Relaxed structures: Y3Pd2Al7

In Y3Pd2Al7, every Al atom was replaced by Mg, Ga, In or Sn. Each began in the structure of Y3Pd2Al7, and the atoms and the lattice relaxed within its symmetry.

Y3Pd2Mg7 (R-3m), relaxed in PBEsol (VASP):
{"group": "R-3m", "cell": {"a": 5.814, "c": 27.653}, "sites": [["Mg", "3b", 0, 0, 0.5], ["Mg", "18h", 0.0027, 0.5013, 0.9247], ["Pd", "6c", 0, 0, 0.3338], ["Y", "3a", 0, 0, 0], ["Y", "6c", 0, 0, 0.1461]]}

Y3Pd2Ga7 (R-3m), relaxed in PBEsol (VASP):
{"group": "R-3m", "cell": {"a": 5.396, "c": 25.605}, "sites": [["Ga", "3b", 0, 0, 0.5], ["Ga", "18h", 0.0111, 0.5055, 0.9189], ["Pd", "6c", 0, 0, 0.3371], ["Y", "3a", 0, 0, 0], ["Y", "6c", 0, 0, 0.1435]]}

Y3Pd2In7 (R-3m), unstable to distortion according to a learned potential, relaxed in PBEsol (VASP):
{"group": "R-3m", "cell": {"a": 5.863, "c": 27.284}, "sites": [["In", "3b", 0, 0, 0.5], ["In", "18h", 0.008, 0.504, 0.9213], ["Pd", "6c", 0, 0, 0.3357], ["Y", "3a", 0, 0, 0], ["Y", "6c", 0, 0, 0.1436]]}

Y3Pd2Sn7 (R-3m), unstable to distortion according to a learned potential, relaxed in PBEsol (VASP):
{"group": "R-3m", "cell": {"a": 6.104, "c": 26.899}, "sites": [["Pd", "6c", 0, 0, 0.3369], ["Sn", "3b", 0, 0, 0.5], ["Sn", "18h", 0.0104, 0.5052, 0.9219], ["Y", "3a", 0, 0, 0], ["Y", "6c", 0, 0, 0.1421]]}

Y3Pd2Ga7 (R-3m), held on the lattice of Y3Pd2Al7, relaxed in r2SCAN (VASP):
{"group": "R-3m", "cell": {"a": 5.485, "c": 25.958}, "sites": [["Ga", "3b", 0, 0, 0.5], ["Ga", "18h", 0.0115, 0.5057, 0.9194], ["Pd", "6c", 0, 0, 0.3374], ["Y", "3a", 0, 0, 0], ["Y", "6c", 0, 0, 0.1433]]}

Y3Pd2Ga7 (R-3m), held on the lattice of Y3Pd2Al7, relaxed in PBEsol (VASP):
{"group": "R-3m", "cell": {"a": 5.459, "c": 25.816}, "sites": [["Ga", "3b", 0, 0, 0.5], ["Ga", "18h", 0.0114, 0.5057, 0.9192], ["Pd", "6c", 0, 0, 0.3373], ["Y", "3a", 0, 0, 0], ["Y", "6c", 0, 0, 0.1435]]}
